Relaxed point defects in AsN26Ga27 (F-43m)

Each is one defect in a periodic cell, named by the atoms that it adds and removes. Nearby atoms may have rearranged, and its site needn't be the most stable one. Unless it was free, the lattice is the bulk crystal's, which may come from another functional.

One interstitial H atom (AsGa27HN26, charge +1), loosely relaxed in r2SCAN:
55
Lattice="-6.8127 0 6.8127 0 6.8127 6.8127 -6.8127 6.8127 0" pbc="T T T"
As -6.812 6.813 0.037
N -4.532 2.285 2.266
N -0.025 2.348 2.345
N -4.464 6.786 2.348
Ga -3.393 3.422 3.385
Ga -5.688 5.665 3.405
Ga -7.964 7.941 3.404
N -4.497 0.01 4.49
N -6.805 2.322 4.492
N -2.248 2.294 4.516
N -4.52 4.57 4.514
N -6.814 6.815 4.525
Ga -5.719 3.526 5.587
Ga -10.108 7.908 5.589
Ga -7.953 5.676 5.655
Ga -3.406 5.691 5.68
Ga -5.678 7.951 5.674
Ga -7.939 10.222 5.68
H -5.255 1.582 6.415
N -4.537 2.277 6.676
N -9.115 2.325 6.823
N -11.304 4.511 6.823
N -2.354 4.463 6.812
N -6.814 4.56 6.8
N -9.071 6.814 6.801
N -4.54 6.819 6.808
N -6.811 9.088 6.808
Ga -7.948 3.429 7.941
Ga -10.198 5.677 7.942
Ga -5.682 5.697 7.941
Ga -7.935 7.948 7.94
Ga -3.411 7.96 7.942
Ga -5.67 10.218 7.941
Ga -10.237 10.208 7.99
Ga -8.127 12.314 8.104
Ga -12.41 8.025 8.304
N -4.568 4.526 9.07
N -9.065 4.561 9.082
N -6.807 6.824 9.084
N -2.325 6.814 9.116
N -9.105 9.063 9.069
N -6.815 11.305 9.115
Ga -7.936 5.692 10.223
Ga -5.666 7.964 10.2
Ga -7.964 10.21 10.204
Ga -10.231 12.478 10.204
Ga -10.199 7.944 10.257
Ga -12.498 10.242 10.257
N -6.815 4.532 11.341
N -9.096 6.815 11.34
N -9.093 11.348 11.337
N -11.352 9.089 11.355
Ga -8.085 8.118 12.357
Ga -12.323 12.354 12.356
Ga -10.218 10.223 12.493

One interstitial H atom (AsGa27HN26, charge -1), loosely relaxed in r2SCAN:
55
Lattice="-6.8127 0 6.8127 0 6.8127 6.8127 -6.8127 6.8127 0" pbc="T T T"
N -4.473 4.475 0.066
Ga -3.384 3.385 3.381
Ga -5.66 5.661 3.385
Ga -7.93 7.932 3.381
N -4.463 0.07 4.471
N -8.994 4.53 4.518
N -4.523 4.523 4.518
N -0.066 4.466 4.472
N -6.794 6.796 4.519
N -4.528 8.993 4.518
N -9.064 9.065 4.516
Ga -5.658 3.388 5.657
Ga -7.919 5.661 5.656
Ga -3.386 5.659 5.657
Ga -10.196 7.944 5.652
Ga -5.659 7.921 5.657
Ga -7.942 10.198 5.652
N -6.793 4.523 6.791
N -9.063 6.798 6.794
N -4.521 6.795 6.791
N -11.293 9.108 6.787
N -6.797 9.065 6.794
N -9.106 11.293 6.787
Ga -7.932 3.387 7.925
Ga -10.197 5.655 7.938
Ga -5.656 5.659 7.919
Ga -7.928 7.93 7.933
Ga -3.385 7.934 7.925
Ga -10.201 10.202 7.922
Ga -5.653 10.2 7.938
Ga -12.332 8.072 8.071
Ga -8.072 12.332 8.072
N -4.522 4.524 8.993
N -9.063 4.522 9.059
N -11.293 6.789 9.103
N -6.792 6.793 9.066
N -13.603 9.11 9.101
N -9.066 9.068 9.067
N -4.521 9.064 9.059
N -6.787 11.294 9.102
N -9.108 13.605 9.102
Ga -7.938 5.65 10.2
Ga -10.201 7.921 10.201
Ga -5.649 7.94 10.2
Ga -12.442 10.23 10.229
Ga -7.919 10.204 10.202
Ga -10.229 12.445 10.228
N -9.103 6.79 11.292
N -6.788 9.104 11.292
H -11.299 11.302 11.3
Ga -12.241 12.245 12.243
Ga -8.072 8.073 12.332
Ga -10.237 10.238 12.434
N -9.112 9.114 13.592
As -13.555 13.559 13.561

One interstitial H atom (AsGa27HN26, atomic moments summing to 0.7 μB), loosely relaxed in r2SCAN:
55
Lattice="-6.8127 0 6.8127 0 6.8127 6.8127 -6.8127 6.8127 0" pbc="T T T"
N -2.274 4.543 2.28
N -0.084 2.345 2.381
N -4.469 6.729 2.384
Ga -3.415 3.404 3.393
Ga -5.696 5.662 3.41
Ga -7.968 7.935 3.409
N -2.26 2.265 4.525
N -4.553 4.559 4.527
N -6.834 6.796 4.545
N -2.294 6.795 4.555
N -4.554 9.075 4.561
N -6.834 11.335 4.554
Ga -5.785 3.455 5.582
Ga -10.176 7.844 5.579
Ga -7.972 5.659 5.67
Ga -3.42 5.674 5.703
Ga -5.695 7.935 5.68
Ga -7.956 10.208 5.702
H -3.684 3.127 5.918
N -4.316 2.501 6.429
N -6.84 4.528 6.808
N -9.104 6.791 6.807
N -4.564 6.804 6.821
N -6.827 9.065 6.821
N -2.324 9.118 6.827
N -4.512 11.303 6.827
As -13.487 6.954 6.905
N -9.135 11.306 6.871
Ga -5.701 5.668 7.948
Ga -7.963 7.929 7.947
Ga -7.97 3.399 7.965
Ga -10.23 5.657 7.965
Ga -3.426 7.942 7.952
Ga -5.689 10.203 7.952
Ga -10.285 10.159 8.061
Ga -8.06 12.382 8.078
Ga -12.227 8.211 8.346
N -4.584 4.558 9.102
N -6.836 6.795 9.083
N -2.323 6.812 9.116
N -9.074 9.046 9.102
N -4.556 9.075 9.087
N -6.818 11.307 9.117
Ga -7.96 5.669 10.238
Ga -5.696 7.935 10.206
Ga -7.972 10.212 10.195
Ga -10.23 12.471 10.196
Ga -10.213 7.93 10.257
Ga -12.511 10.228 10.255
N -4.523 6.781 11.281
N -6.848 9.108 11.283
N -9.105 11.338 11.342
Ga -8.083 8.081 12.381
Ga -12.361 12.358 12.379
Ga -10.233 10.208 12.497
